Relaxed crystal structures

Cu32H (Pm-3m), no spin, relaxed in r2SCAN:
{"group": "Pm-3m", "cell": {"a": 7.172}, "sites": [["H", "1b", 0.5, 0.5, 0.5], ["Cu", "6f", 0.2444, 0.5, 0.5], ["Cu", "6e", 0.2496, 0, 0], ["Cu", "12h", 0.249, 0.5, 0], ["Cu", "8g", 0.2486, 0.2486, 0.2486]]}

Cu64F (F-43m), no spin, relaxed in r2SCAN:
{"group": "F-43m", "cell": {"a": 14.417}, "sites": [["F", "4a", 0, 0, 0], ["Cu", "16e", 0.077, 0.077, 0.077], ["Cu", "16e", 0.3125, 0.3125, 0.3125], ["Cu", "16e", 0.5623, 0.5623, 0.5623], ["Cu", "16e", 0.8125, 0.8125, 0.8125], ["Cu", "48h", 0.063, 0.063, 0.8108], ["Cu", "48h", 0.1909, 0.1909, 0.062], ["Cu", "48h", 0.0625, 0.0625, 0.3127], ["Cu", "48h", 0.1871, 0.1871, 0.5633]]}

Cu64O (F-43m), no spin, relaxed in r2SCAN:
{"group": "F-43m", "cell": {"a": 14.401}, "sites": [["O", "4a", 0, 0, 0], ["Cu", "16e", 0.074, 0.074, 0.074], ["Cu", "16e", 0.3125, 0.3125, 0.3125], ["Cu", "16e", 0.5623, 0.5623, 0.5623], ["Cu", "16e", 0.8124, 0.8124, 0.8124], ["Cu", "48h", 0.0632, 0.0632, 0.8103], ["Cu", "48h", 0.1901, 0.1901, 0.0626], ["Cu", "48h", 0.0625, 0.0625, 0.3127], ["Cu", "48h", 0.1872, 0.1872, 0.5629]]}
